Relaxed surfaces of Tb5Ni2Bi (I4/mcm)

Miller indices refer to the conventional cell with roughly a = 7.7 Å, c = 13.6 Å. A slab's termination, or an adsorbate's site, needn't be the most stable one. Unless it was free, the lattice is the bulk crystal's, which may come from another functional.

A (001) slab (4 Bi, 8 Ni and 20 Tb atoms), relaxed in r2SCAN with the first 16 atoms held:
32
Lattice="7.7255 0 0 0 7.7255 0 0 0 27.185" pbc="T T F"
Tb 5.137 1.275 6.55
Tb 1.275 2.588 6.55
Tb 6.451 5.137 6.55
Tb 2.588 6.451 6.55
Ni 2.839 1.024 8.141
Ni 6.702 2.839 8.141
Ni 1.024 4.886 8.141
Ni 4.886 6.702 8.141
Tb 0 0 8.28
Tb 3.863 3.863 8.28
Tb 5.061 1.198 10.011
Tb 1.198 2.665 10.011
Tb 6.527 5.061 10.011
Tb 2.665 6.527 10.011
Bi 0 0 11.565
Bi 3.863 3.863 11.565
Tb 2.65 1.212 13.133
Tb 6.513 2.65 13.133
Tb 1.212 5.075 13.133
Tb 5.075 6.513 13.133
Tb 0 0 14.895
Ni 4.835 0.972 14.901
Ni 0.972 2.891 14.901
Tb 3.863 3.863 14.895
Ni 6.754 4.835 14.901
Ni 2.891 6.754 14.901
Tb 2.524 1.339 16.708
Tb 6.387 2.524 16.708
Tb 1.339 5.202 16.708
Tb 5.202 6.387 16.708
Bi 0 0 18.151
Bi 3.863 3.863 18.151

A (001) slab with N added as an adsorbate (4 Bi, 1 N, 8 Ni and 20 Tb atoms), relaxed in r2SCAN with the first 16 atoms held:
33
Lattice="7.7255 0 0 0 7.7255 0 0 0 27.185" pbc="T T F"
Bi 0 0 6.529
Bi 3.863 3.863 6.529
Tb 2.533 1.33 7.973
Tb 6.396 2.533 7.973
Tb 1.33 5.193 7.973
Tb 5.193 6.396 7.973
Tb 0 0 9.78
Ni 4.876 1.013 9.78
Ni 1.013 2.849 9.78
Tb 3.863 3.863 9.78
Ni 6.712 4.876 9.78
Ni 2.849 6.712 9.78
Tb 2.665 1.198 11.565
Tb 6.527 2.665 11.565
Tb 1.198 5.061 11.565
Tb 5.061 6.527 11.565
Bi 3.861 3.865 13.044
Bi 7.724 7.724 13.191
Tb 5.121 1.173 14.754
Tb 1.158 2.605 14.754
Tb 6.552 5.119 14.757
Tb 2.607 6.567 14.756
Tb 3.847 3.863 16.141
Ni 2.817 0.955 16.569
Ni 6.774 2.824 16.572
Ni 0.94 4.908 16.571
Ni 4.9 6.787 16.571
Tb 7.722 7.724 16.777
Tb 4.867 1.635 18.239
Tb 1.625 2.858 18.245
Tb 6.081 4.875 18.24
Tb 2.85 6.095 18.244
N 3.852 3.872 18.408

A (001) slab with N added as an adsorbate (4 Bi, 1 N, 8 Ni and 20 Tb atoms), relaxed in r2SCAN with the first 16 atoms held:
33
Lattice="7.7255 0 0 0 7.7255 0 0 0 27.185" pbc="T T F"
Bi 0 0 6.529
Bi 3.863 3.863 6.529
Tb 2.533 1.33 7.973
Tb 6.396 2.533 7.973
Tb 1.33 5.193 7.973
Tb 5.193 6.396 7.973
Tb 0 0 9.78
Ni 4.876 1.013 9.78
Ni 1.013 2.849 9.78
Tb 3.863 3.863 9.78
Ni 6.712 4.876 9.78
Ni 2.849 6.712 9.78
Tb 2.665 1.198 11.565
Tb 6.527 2.665 11.565
Tb 1.198 5.061 11.565
Tb 5.061 6.527 11.565
Bi 7.713 0.012 13.133
Bi 3.875 3.851 13.133
Tb 5.022 1.16 14.732
Tb 1.212 2.664 14.696
Tb 6.527 5.075 14.696
Tb 2.652 6.515 14.656
Ni 6.687 2.824 16.342
Tb 0.022 0.001 16.39
Tb 3.864 3.885 16.39
Ni 1.082 4.945 16.499
Ni 2.778 1.022 16.61
Ni 4.885 6.64 16.61
Tb 2.58 6.443 18.158
Tb 5.15 1.287 18.317
Tb 1.206 2.627 18.285
N 6.707 2.844 18.293
Tb 6.49 5.069 18.285

A (001) slab (4 Bi, 8 Ni and 20 Tb atoms), relaxed in r2SCAN with the first 16 atoms held:
32
Lattice="7.7255 0 0 0 7.7255 0 0 0 27.185" pbc="T T F"
Bi 0 0 6.529
Bi 3.863 3.863 6.529
Tb 2.533 1.33 7.973
Tb 6.396 2.533 7.973
Tb 1.33 5.193 7.973
Tb 5.193 6.396 7.973
Tb 0 0 9.78
Ni 4.876 1.013 9.78
Ni 1.013 2.849 9.78
Tb 3.863 3.863 9.78
Ni 6.712 4.876 9.78
Ni 2.849 6.712 9.78
Tb 2.665 1.198 11.565
Tb 6.527 2.665 11.565
Tb 1.198 5.061 11.565
Tb 5.061 6.527 11.565
Bi 3.861 3.865 13.132
Bi 0 7.721 13.133
Tb 5.065 1.205 14.664
Tb 1.192 2.662 14.665
Tb 6.52 5.056 14.664
Tb 2.672 6.533 14.665
Tb 3.852 3.861 16.407
Tb 7.724 7.712 16.403
Ni 2.839 1.024 16.538
Ni 6.7 2.837 16.536
Ni 1.021 4.883 16.54
Ni 4.885 6.703 16.538
Tb 5.139 1.274 18.128
Tb 1.264 2.581 18.13
Tb 6.445 5.13 18.129
Tb 2.59 6.454 18.131

A (001) slab with O added as an adsorbate (4 Bi, 8 Ni, 1 O and 20 Tb atoms), relaxed in r2SCAN with the first 16 atoms held:
33
Lattice="7.7255 0 0 0 7.7255 0 0 0 27.185" pbc="T T F"
Bi 0 0 6.529
Bi 3.863 3.863 6.529
Tb 2.533 1.33 7.973
Tb 6.396 2.533 7.973
Tb 1.33 5.193 7.973
Tb 5.193 6.396 7.973
Tb 0 0 9.78
Ni 4.876 1.013 9.78
Ni 1.013 2.849 9.78
Tb 3.863 3.863 9.78
Ni 6.712 4.876 9.78
Ni 2.849 6.712 9.78
Tb 2.665 1.198 11.565
Tb 6.527 2.665 11.565
Tb 1.198 5.061 11.565
Tb 5.061 6.527 11.565
Bi 3.811 3.853 13.14
Bi 0.037 7.685 13.142
Tb 5.211 1.27 14.663
Tb 1.09 2.63 14.69
Tb 6.368 5.048 14.685
Tb 2.791 6.576 14.702
Ni 4.995 6.866 16.433
Tb 0.114 7.485 16.419
Ni 6.693 2.904 16.513
Tb 3.692 3.75 16.503
Ni 2.886 1.009 16.606
Ni 1.009 4.841 16.555
Tb 5.283 1.237 18.089
Tb 1.073 2.481 18.132
Tb 6.188 5.076 18.221
Tb 2.751 6.319 18.269
O 4.075 4.612 18.51

A (001) slab with O added as an adsorbate (4 Bi, 8 Ni, 1 O and 20 Tb atoms), relaxed in r2SCAN with the first 16 atoms held:
33
Lattice="7.7255 0 0 0 7.7255 0 0 0 27.185" pbc="T T F"
Bi 0 0 6.529
Bi 3.863 3.863 6.529
Tb 2.533 1.33 7.973
Tb 6.396 2.533 7.973
Tb 1.33 5.193 7.973
Tb 5.193 6.396 7.973
Tb 0 0 9.78
Ni 4.876 1.013 9.78
Ni 1.013 2.849 9.78
Tb 3.863 3.863 9.78
Ni 6.712 4.876 9.78
Ni 2.849 6.712 9.78
Tb 2.665 1.198 11.565
Tb 6.527 2.665 11.565
Tb 1.198 5.061 11.565
Tb 5.061 6.527 11.565
Bi 7.694 0.005 13.14
Bi 3.858 3.895 13.14
Tb 5.001 1.299 14.703
Tb 1.321 2.541 14.735
Tb 6.652 4.937 14.693
Tb 2.563 6.587 14.703
Tb 7.496 0.007 16.414
Ni 2.876 0.987 16.431
Tb 3.855 4.092 16.414
Ni 6.748 2.82 16.551
Ni 1.043 4.84 16.551
Ni 4.862 6.726 16.585
Tb 6.56 5.029 18.152
Tb 4.972 1.373 18.285
Tb 1.463 2.4 18.273
Tb 2.489 6.617 18.285
O 2.95 0.913 18.973

A (001) slab with C added as an adsorbate (4 Bi, 1 C, 8 Ni and 20 Tb atoms), relaxed in r2SCAN with the first 16 atoms held:
33
Lattice="7.7255 0 0 0 7.7255 0 0 0 27.185" pbc="T T F"
Bi 0 0 6.529
Bi 3.863 3.863 6.529
Tb 2.533 1.33 7.973
Tb 6.396 2.533 7.973
Tb 1.33 5.193 7.973
Tb 5.193 6.396 7.973
Tb 0 0 9.78
Ni 4.876 1.013 9.78
Ni 1.013 2.849 9.78
Tb 3.863 3.863 9.78
Ni 6.712 4.876 9.78
Ni 2.849 6.712 9.78
Tb 2.665 1.198 11.565
Tb 6.527 2.665 11.565
Tb 1.198 5.061 11.565
Tb 5.061 6.527 11.565
Bi 3.863 3.863 13.05
Bi 0 0 13.177
Tb 5.109 1.167 14.735
Tb 1.167 2.617 14.735
Tb 6.559 5.109 14.735
Tb 2.617 6.559 14.735
Tb 3.863 3.863 16.18
Ni 2.815 0.925 16.545
Ni 6.8 2.815 16.545
Ni 0.925 4.91 16.545
Ni 4.91 6.8 16.545
Tb 0 0 16.713
Tb 4.9 1.608 18.27
Tb 1.608 2.826 18.27
Tb 6.118 4.9 18.27
Tb 2.826 6.118 18.27
C 3.863 3.863 18.451

A (001) slab with C added as an adsorbate (4 Bi, 1 C, 8 Ni and 20 Tb atoms), relaxed in r2SCAN with the first 16 atoms held:
33
Lattice="7.7255 0 0 0 7.7255 0 0 0 27.185" pbc="T T F"
Bi 0 0 6.529
Bi 3.863 3.863 6.529
Tb 2.533 1.33 7.973
Tb 6.396 2.533 7.973
Tb 1.33 5.193 7.973
Tb 5.193 6.396 7.973
Tb 0 0 9.78
Ni 4.876 1.013 9.78
Ni 1.013 2.849 9.78
Tb 3.863 3.863 9.78
Ni 6.712 4.876 9.78
Ni 2.849 6.712 9.78
Tb 2.665 1.198 11.565
Tb 6.527 2.665 11.565
Tb 1.198 5.061 11.565
Tb 5.061 6.527 11.565
Bi 3.868 3.842 13.131
Bi 0.021 7.721 13.131
Tb 1.083 2.78 14.643
Tb 5.138 1.172 14.657
Tb 6.451 5.137 14.663
Tb 2.69 6.451 14.657
Ni 2.823 1.04 16.129
Tb 0.162 0.083 16.418
Tb 3.779 3.7 16.418
Ni 4.943 6.645 16.457
Ni 6.667 2.828 16.609
Ni 1.035 4.921 16.609
C 2.774 1.089 17.971
Tb 6.388 5.2 18.083
Tb 5.108 1.195 18.254
Tb 2.668 6.48 18.254
Tb 1.156 2.707 18.359

A (001) slab with C added as an adsorbate (4 Bi, 1 C, 8 Ni and 20 Tb atoms), relaxed in r2SCAN with the first 16 atoms held:
33
Lattice="7.7255 0 0 0 7.7255 0 0 0 27.185" pbc="T T F"
Bi 0 0 6.529
Bi 3.863 3.863 6.529
Tb 2.533 1.33 7.973
Tb 6.396 2.533 7.973
Tb 1.33 5.193 7.973
Tb 5.193 6.396 7.973
Tb 0 0 9.78
Ni 4.876 1.013 9.78
Ni 1.013 2.849 9.78
Tb 3.863 3.863 9.78
Ni 6.712 4.876 9.78
Ni 2.849 6.712 9.78
Tb 2.665 1.198 11.565
Tb 6.527 2.665 11.565
Tb 1.198 5.061 11.565
Tb 5.061 6.527 11.565
Bi 3.854 3.86 13.11
Bi 0.022 7.692 13.159
Tb 5.172 1.183 14.649
Tb 1.043 2.718 14.643
Tb 6.44 5.118 14.697
Tb 2.682 6.503 14.691
Ni 2.803 1.061 16.127
Tb 3.688 3.703 16.312
Ni 4.886 6.594 16.489
Tb 0.141 0.044 16.598
Ni 6.617 2.772 16.628
Ni 0.96 4.842 16.62
C 2.328 0.773 17.913
Tb 4.794 1.097 18.146
Tb 6.261 5.079 18.108
Tb 2.56 6.245 18.33
Tb 1.068 2.638 18.409

A (001) slab with C added as an adsorbate (4 Bi, 1 C, 8 Ni and 20 Tb atoms), relaxed in r2SCAN with the first 16 atoms held:
33
Lattice="7.7255 0 0 0 7.7255 0 0 0 27.185" pbc="T T F"
Tb 5.137 1.275 6.55
Tb 1.275 2.588 6.55
Tb 6.451 5.137 6.55
Tb 2.588 6.451 6.55
Ni 2.839 1.024 8.141
Ni 6.702 2.839 8.141
Ni 1.024 4.886 8.141
Ni 4.886 6.702 8.141
Tb 0 0 8.28
Tb 3.863 3.863 8.28
Tb 5.061 1.198 10.011
Tb 1.198 2.665 10.011
Tb 6.527 5.061 10.011
Tb 2.665 6.527 10.011
Bi 0 0 11.565
Bi 3.863 3.863 11.565
Tb 2.684 1.179 13.079
Tb 6.541 2.678 13.145
Tb 1.184 5.047 13.145
Tb 5.042 6.547 13.079
Tb 0 0 14.934
Ni 4.846 0.983 14.918
Ni 1.262 2.601 14.943
Tb 3.863 3.863 14.934
Ni 6.463 5.125 14.943
Ni 2.879 6.742 14.918
C 0 3.863 15.097
Tb 2.627 1.236 16.812
Tb 6.386 2.523 16.76
Tb 1.34 5.203 16.76
Tb 5.099 6.489 16.812
Bi 0 0 18.182
Bi 3.863 3.863 18.182

A (001) slab with CH3 added as an adsorbate (4 Bi, 1 C, 3 H, 8 Ni and 20 Tb atoms), relaxed in r2SCAN with the first 16 atoms held:
36
Lattice="7.7255 0 0 0 7.7255 0 0 0 27.185" pbc="T T F"
Bi 0 0 6.529
Bi 3.863 3.863 6.529
Tb 2.533 1.33 7.973
Tb 6.396 2.533 7.973
Tb 1.33 5.193 7.973
Tb 5.193 6.396 7.973
Tb 0 0 9.78
Ni 4.876 1.013 9.78
Ni 1.013 2.849 9.78
Tb 3.863 3.863 9.78
Ni 6.712 4.876 9.78
Ni 2.849 6.712 9.78
Tb 2.665 1.198 11.565
Tb 6.527 2.665 11.565
Tb 1.198 5.061 11.565
Tb 5.061 6.527 11.565
Bi 3.865 3.866 13.134
Bi 7.722 7.723 13.134
Tb 5.059 1.203 14.707
Tb 1.2 2.663 14.65
Tb 6.538 5.051 14.652
Tb 2.66 6.53 14.707
Tb 7.714 0.001 16.412
Tb 3.862 3.874 16.412
Ni 2.817 1.046 16.501
Ni 6.714 2.845 16.54
Ni 1.017 4.874 16.54
Ni 4.906 6.682 16.52
Tb 1.266 2.597 18.112
Tb 6.475 5.113 18.113
Tb 5.04 1.198 18.271
Tb 2.665 6.548 18.271
C 3.787 0.076 20.226
H 4.021 1.055 20.687
H 4.489 7.099 20.706
H 2.808 7.567 20.687

A (001) slab with CH3 added as an adsorbate (4 Bi, 1 C, 3 H, 8 Ni and 20 Tb atoms), relaxed in r2SCAN with the first 16 atoms held:
36
Lattice="7.7255 0 0 0 7.7255 0 0 0 27.185" pbc="T T F"
Bi 0 0 6.529
Bi 3.863 3.863 6.529
Tb 2.533 1.33 7.973
Tb 6.396 2.533 7.973
Tb 1.33 5.193 7.973
Tb 5.193 6.396 7.973
Tb 0 0 9.78
Ni 4.876 1.013 9.78
Ni 1.013 2.849 9.78
Tb 3.863 3.863 9.78
Ni 6.712 4.876 9.78
Ni 2.849 6.712 9.78
Tb 2.665 1.198 11.565
Tb 6.527 2.665 11.565
Tb 1.198 5.061 11.565
Tb 5.061 6.527 11.565
Bi 3.855 3.917 13.132
Bi 7.672 7.681 13.167
Tb 5.074 1.349 14.68
Tb 1.258 2.484 14.681
Tb 6.607 4.912 14.712
Tb 2.618 6.667 14.68
Tb 3.687 4.079 16.359
Ni 2.89 1.068 16.47
Ni 6.734 2.78 16.539
Ni 0.977 4.902 16.611
Ni 4.835 6.747 16.618
Tb 7.508 7.61 16.59
Tb 4.96 1.465 18.105
Tb 1.287 2.438 18.141
Tb 6.371 4.885 18.146
Tb 2.479 6.64 18.191
H 7.014 7.5 19.152
C 0.339 0.164 19.262
H 0.175 1.052 19.906
H 0.774 7.166 19.98

A (001) slab (4 Bi, 8 Ni and 20 Tb atoms), relaxed in RPBE with the first 16 atoms held:
32
Lattice="7.8374 0 0 0 7.8374 0 0 0 27.4926" pbc="T T F"
Tb 0 0 11.117
Ni 2.893 1.026 11.117
Ni 6.812 2.893 11.117
Tb 3.919 3.919 11.117
Ni 1.026 4.944 11.117
Ni 4.944 6.812 11.117
Tb 5.142 1.223 12.949
Tb 1.223 2.695 12.949
Tb 6.614 5.142 12.949
Tb 2.695 6.614 12.949
Bi 0 0 14.543
Bi 3.919 3.919 14.543
Tb 2.695 1.223 16.138
Tb 6.614 2.695 16.138
Tb 1.223 5.142 16.138
Tb 5.142 6.614 16.138
Bi 0 0 7.789
Bi 3.919 3.919 7.789
Tb 5.269 1.351 9.28
Tb 1.351 2.568 9.28
Tb 6.487 5.269 9.28
Tb 2.568 6.487 9.28
Tb 0 0 17.915
Tb 3.919 3.919 17.915
Ni 4.949 1.03 18.043
Ni 1.03 2.888 18.043
Ni 6.807 4.949 18.043
Ni 2.888 6.807 18.043
Tb 2.621 1.298 19.681
Tb 6.54 2.621 19.681
Tb 1.298 5.217 19.681
Tb 5.217 6.54 19.681

A (001) slab with H added as an adsorbate (4 Bi, 1 H, 8 Ni and 20 Tb atoms), relaxed in RPBE with the first 22 atoms held:
33
Lattice="7.8374 0 0 0 7.8374 0 0 0 27.4926" pbc="T T F"
Bi 0 0 6.539
Bi 3.919 3.919 6.539
Tb 5.269 1.351 8.03
Tb 1.351 2.568 8.03
Tb 6.487 5.269 8.03
Tb 2.568 6.487 8.03
Tb 0 0 9.867
Ni 2.893 1.026 9.867
Ni 6.812 2.893 9.867
Tb 3.919 3.919 9.867
Ni 1.026 4.944 9.867
Ni 4.944 6.812 9.867
Tb 5.142 1.223 11.699
Tb 1.223 2.695 11.699
Tb 6.614 5.142 11.699
Tb 2.695 6.614 11.699
Bi 0 0 13.293
Bi 3.919 3.919 13.293
Tb 2.695 1.223 14.888
Tb 6.614 2.695 14.888
Tb 1.223 5.142 14.888
Tb 5.142 6.614 14.888
Tb 3.959 3.878 16.634
Ni 1.077 2.973 16.719
Tb 7.81 7.797 16.733
Ni 4.949 1.049 16.804
Ni 6.827 4.979 16.823
Ni 2.893 6.841 16.798
Tb 2.488 1.33 18.442
Tb 6.644 2.564 18.442
Tb 1.369 5.174 18.412
Tb 5.107 6.546 18.425
H 0.224 0.691 18.853

A (001) slab with H added as an adsorbate (4 Bi, 1 H, 8 Ni and 20 Tb atoms), relaxed in RPBE with the first 22 atoms held:
33
Lattice="7.8374 0 0 0 7.8374 0 0 0 27.4926" pbc="T T F"
Bi 0 0 6.539
Bi 3.919 3.919 6.539
Tb 5.269 1.351 8.03
Tb 1.351 2.568 8.03
Tb 6.487 5.269 8.03
Tb 2.568 6.487 8.03
Tb 0 0 9.867
Ni 2.893 1.026 9.867
Ni 6.812 2.893 9.867
Tb 3.919 3.919 9.867
Ni 1.026 4.944 9.867
Ni 4.944 6.812 9.867
Tb 5.142 1.223 11.699
Tb 1.223 2.695 11.699
Tb 6.614 5.142 11.699
Tb 2.695 6.614 11.699
Bi 0 0 13.293
Bi 3.919 3.919 13.293
Tb 2.695 1.223 14.888
Tb 6.614 2.695 14.888
Tb 1.223 5.142 14.888
Tb 5.142 6.614 14.888
Ni 1.029 2.89 16.628
Tb 3.997 3.92 16.653
Tb 7.836 7.759 16.653
Ni 4.931 1.052 16.806
Ni 6.799 4.957 16.816
Ni 2.867 6.825 16.806
Tb 5.125 6.631 18.438
Tb 2.42 1.499 18.487
Tb 6.678 2.604 18.484
Tb 1.315 5.078 18.484
H 0.873 3.046 19.593

A (001) slab with H added as an adsorbate (4 Bi, 1 H, 8 Ni and 20 Tb atoms), relaxed in RPBE with the first 22 atoms held:
33
Lattice="7.8374 0 0 0 7.8374 0 0 0 27.4926" pbc="T T F"
Bi 0 0 6.539
Bi 3.919 3.919 6.539
Tb 5.269 1.351 8.03
Tb 1.351 2.568 8.03
Tb 6.487 5.269 8.03
Tb 2.568 6.487 8.03
Tb 0 0 9.867
Ni 2.893 1.026 9.867
Ni 6.812 2.893 9.867
Tb 3.919 3.919 9.867
Ni 1.026 4.944 9.867
Ni 4.944 6.812 9.867
Tb 5.142 1.223 11.699
Tb 1.223 2.695 11.699
Tb 6.614 5.142 11.699
Tb 2.695 6.614 11.699
Bi 0 0 13.293
Bi 3.919 3.919 13.293
Tb 2.695 1.223 14.888
Tb 6.614 2.695 14.888
Tb 1.223 5.142 14.888
Tb 5.142 6.614 14.888
Tb 0 0 16.629
Tb 3.919 3.919 16.671
Ni 4.922 1.039 16.793
Ni 1.039 2.915 16.793
Ni 6.798 4.922 16.793
Ni 2.915 6.798 16.793
Tb 2.557 1.252 18.426
Tb 6.585 2.557 18.426
Tb 1.252 5.28 18.426
Tb 5.28 6.585 18.426
H 0 0 18.887

A (001) slab with O2H added as an adsorbate (4 Bi, 1 H, 8 Ni, 2 O and 20 Tb atoms), relaxed in r2SCAN with the first 16 atoms held:
35
Lattice="7.7255 0 0 0 7.7255 0 0 0 27.185" pbc="T T F"
Bi 0 0 6.529
Bi 3.863 3.863 6.529
Tb 2.533 1.33 7.973
Tb 6.396 2.533 7.973
Tb 1.33 5.193 7.973
Tb 5.193 6.396 7.973
Tb 0 0 9.78
Ni 4.876 1.013 9.78
Ni 1.013 2.849 9.78
Tb 3.863 3.863 9.78
Ni 6.712 4.876 9.78
Ni 2.849 6.712 9.78
Tb 2.665 1.198 11.565
Tb 6.527 2.665 11.565
Tb 1.198 5.061 11.565
Tb 5.061 6.527 11.565
Bi 0.05 0.017 13.136
Bi 3.855 3.815 13.137
Tb 5.168 1.144 14.689
Tb 1.107 2.762 14.699
Tb 6.445 5.168 14.669
Tb 2.702 6.405 14.686
Tb 0.248 0.041 16.433
Ni 0.794 4.988 16.428
Ni 4.825 6.72 16.386
Ni 2.874 1.005 16.547
Tb 3.891 3.66 16.492
Ni 6.653 2.919 16.583
Tb 5.237 1.002 18.187
Tb 1.252 2.815 18.232
Tb 6.275 5.367 18.169
Tb 2.701 6.238 18.331
O 3.008 4.108 18.468
O 4.719 6.782 19.508
H 4.808 6.799 20.469

A (001) slab with H added as an adsorbate (4 Bi, 1 H, 8 Ni and 20 Tb atoms), relaxed in r2SCAN with the first 16 atoms held:
33
Lattice="7.7255 0 0 0 7.7255 0 0 0 27.185" pbc="T T F"
Bi 0 0 6.529
Bi 3.863 3.863 6.529
Tb 2.533 1.33 7.973
Tb 6.396 2.533 7.973
Tb 1.33 5.193 7.973
Tb 5.193 6.396 7.973
Tb 0 0 9.78
Ni 4.876 1.013 9.78
Ni 1.013 2.849 9.78
Tb 3.863 3.863 9.78
Ni 6.712 4.876 9.78
Ni 2.849 6.712 9.78
Tb 2.665 1.198 11.565
Tb 6.527 2.665 11.565
Tb 1.198 5.061 11.565
Tb 5.061 6.527 11.565
Bi 3.919 3.872 13.147
Bi 7.678 0.046 13.153
Tb 4.911 1.13 14.711
Tb 1.35 2.644 14.681
Tb 6.659 5.098 14.694
Tb 2.485 6.469 14.683
Tb 4.049 4.033 16.404
Tb 7.609 0.208 16.526
Ni 2.81 0.997 16.54
Ni 1.066 4.835 16.485
Ni 6.75 2.886 16.637
Ni 4.879 6.732 16.595
Tb 1.442 2.72 18.115
Tb 2.404 6.468 18.148
Tb 4.929 1.331 18.159
Tb 6.632 5.263 18.188
H 0.215 7.17 18.607

A (001) slab with H added as an adsorbate (4 Bi, 1 H, 8 Ni and 20 Tb atoms), relaxed in r2SCAN with the first 16 atoms held:
33
Lattice="7.7255 0 0 0 7.7255 0 0 0 27.185" pbc="T T F"
Bi 0 0 6.529
Bi 3.863 3.863 6.529
Tb 2.533 1.33 7.973
Tb 6.396 2.533 7.973
Tb 1.33 5.193 7.973
Tb 5.193 6.396 7.973
Tb 0 0 9.78
Ni 4.876 1.013 9.78
Ni 1.013 2.849 9.78
Tb 3.863 3.863 9.78
Ni 6.712 4.876 9.78
Ni 2.849 6.712 9.78
Tb 2.665 1.198 11.565
Tb 6.527 2.665 11.565
Tb 1.198 5.061 11.565
Tb 5.061 6.527 11.565
Bi 3.816 3.875 13.132
Bi 0.012 7.679 13.132
Tb 5.154 1.291 14.665
Tb 1.148 2.561 14.67
Tb 6.424 5.011 14.67
Tb 2.775 6.638 14.703
Ni 6.705 2.843 16.38
Tb 3.646 3.841 16.411
Tb 7.704 7.509 16.411
Ni 2.862 1.037 16.562
Ni 0.972 4.835 16.597
Ni 4.9 6.725 16.562
Tb 5.316 1.453 18.164
Tb 1.069 2.485 18.194
Tb 6.347 4.932 18.194
Tb 2.694 6.557 18.156
H 6.803 2.94 19.298

A (001) slab with H added as an adsorbate (4 Bi, 1 H, 8 Ni and 20 Tb atoms), relaxed in r2SCAN with the first 16 atoms held:
33
Lattice="7.7255 0 0 0 7.7255 0 0 0 27.185" pbc="T T F"
Tb 5.137 1.275 6.55
Tb 1.275 2.588 6.55
Tb 6.451 5.137 6.55
Tb 2.588 6.451 6.55
Ni 2.839 1.024 8.141
Ni 6.702 2.839 8.141
Ni 1.024 4.886 8.141
Ni 4.886 6.702 8.141
Tb 0 0 8.28
Tb 3.863 3.863 8.28
Tb 5.061 1.198 10.011
Tb 1.198 2.665 10.011
Tb 6.527 5.061 10.011
Tb 2.665 6.527 10.011
Bi 0 0 11.565
Bi 3.863 3.863 11.565
Tb 2.734 1.129 13.134
Tb 6.476 2.703 13.141
Tb 1.159 5.113 13.141
Tb 5.163 6.425 13.141
Tb 7.709 0.146 14.904
Ni 4.848 0.957 14.897
Ni 0.989 2.874 14.868
Tb 3.717 3.879 14.904
Ni 2.906 6.74 14.897
Ni 6.774 4.814 14.998
Tb 2.512 1.351 16.728
H 6.792 4.796 16.665
Tb 5.186 6.402 16.719
Tb 6.286 2.608 16.762
Tb 1.255 5.302 16.762
Bi 7.666 0.127 18.163
Bi 3.736 3.923 18.163

A (001) slab with H added as an adsorbate (4 Bi, 1 H, 8 Ni and 20 Tb atoms), relaxed in r2SCAN with the first 16 atoms held:
33
Lattice="7.7255 0 0 0 7.7255 0 0 0 27.185" pbc="T T F"
Bi 0 0 6.529
Bi 3.863 3.863 6.529
Tb 2.533 1.33 7.973
Tb 6.396 2.533 7.973
Tb 1.33 5.193 7.973
Tb 5.193 6.396 7.973
Tb 0 0 9.78
Ni 4.876 1.013 9.78
Ni 1.013 2.849 9.78
Tb 3.863 3.863 9.78
Ni 6.712 4.876 9.78
Ni 2.849 6.712 9.78
Tb 2.665 1.198 11.565
Tb 6.527 2.665 11.565
Tb 1.198 5.061 11.565
Tb 5.061 6.527 11.565
Bi 3.863 3.863 13.112
Bi 0 0 13.157
Tb 5.074 1.196 14.7
Tb 1.196 2.652 14.7
Tb 6.529 5.074 14.7
Tb 2.652 6.529 14.7
Tb 3.863 3.863 16.354
Tb 0 0 16.464
Ni 2.836 0.991 16.566
Ni 6.735 2.836 16.566
Ni 0.991 4.89 16.566
Ni 4.89 6.735 16.566
Tb 5.086 1.354 18.155
Tb 1.354 2.64 18.155
Tb 6.371 5.086 18.155
Tb 2.64 6.371 18.155
H 3.863 3.863 18.594

A (001) slab with S added as an adsorbate (4 Bi, 8 Ni, 1 S and 20 Tb atoms), relaxed in r2SCAN with the first 16 atoms held:
33
Lattice="7.7255 0 0 0 7.7255 0 0 0 27.185" pbc="T T F"
Bi 0 0 6.529
Bi 3.863 3.863 6.529
Tb 2.533 1.33 7.973
Tb 6.396 2.533 7.973
Tb 1.33 5.193 7.973
Tb 5.193 6.396 7.973
Tb 0 0 9.78
Ni 4.876 1.013 9.78
Ni 1.013 2.849 9.78
Tb 3.863 3.863 9.78
Ni 6.712 4.876 9.78
Ni 2.849 6.712 9.78
Tb 2.665 1.198 11.565
Tb 6.527 2.665 11.565
Tb 1.198 5.061 11.565
Tb 5.061 6.527 11.565
Bi 0 0 13.082
Bi 3.863 3.863 13.148
Tb 5.048 1.222 14.696
Tb 1.222 2.678 14.696
Tb 6.503 5.048 14.696
Tb 2.678 6.503 14.696
Tb 0 0 16.249
Ni 2.882 1.026 16.53
Ni 6.7 2.882 16.53
Tb 3.863 3.863 16.492
Ni 1.026 4.843 16.53
Ni 4.843 6.7 16.53
Tb 5.271 1.195 18.177
Tb 1.195 2.454 18.177
Tb 6.531 5.271 18.177
Tb 2.454 6.531 18.177
S 0 0 19.075

A (001) slab with CO2H added as an adsorbate (4 Bi, 1 C, 1 H, 8 Ni, 2 O and 20 Tb atoms), relaxed in r2SCAN with the first 16 atoms held:
36
Lattice="7.7255 0 0 0 7.7255 0 0 0 27.185" pbc="T T F"
Bi 0 0 6.529
Bi 3.863 3.863 6.529
Tb 2.533 1.33 7.973
Tb 6.396 2.533 7.973
Tb 1.33 5.193 7.973
Tb 5.193 6.396 7.973
Tb 0 0 9.78
Ni 4.876 1.013 9.78
Ni 1.013 2.849 9.78
Tb 3.863 3.863 9.78
Ni 6.712 4.876 9.78
Ni 2.849 6.712 9.78
Tb 2.665 1.198 11.565
Tb 6.527 2.665 11.565
Tb 1.198 5.061 11.565
Tb 5.061 6.527 11.565
Bi 3.835 3.878 13.123
Bi 7.713 7.692 13.136
Tb 5.122 1.317 14.695
Tb 1.19 2.569 14.673
Tb 6.487 4.992 14.678
Tb 2.704 6.612 14.67
Ni 2.845 0.89 16.436
Tb 3.718 3.938 16.435
Tb 7.678 7.572 16.431
Ni 6.734 2.827 16.494
Ni 1.037 4.818 16.539
Ni 4.941 6.84 16.475
Tb 1.311 2.412 18.13
Tb 5.104 1.499 18.209
Tb 6.386 5.005 18.208
Tb 2.777 6.408 18.229
O 3.427 3.06 18.661
C 4.304 4.109 18.885
O 3.695 5.03 19.906
H 3.668 4.613 20.773
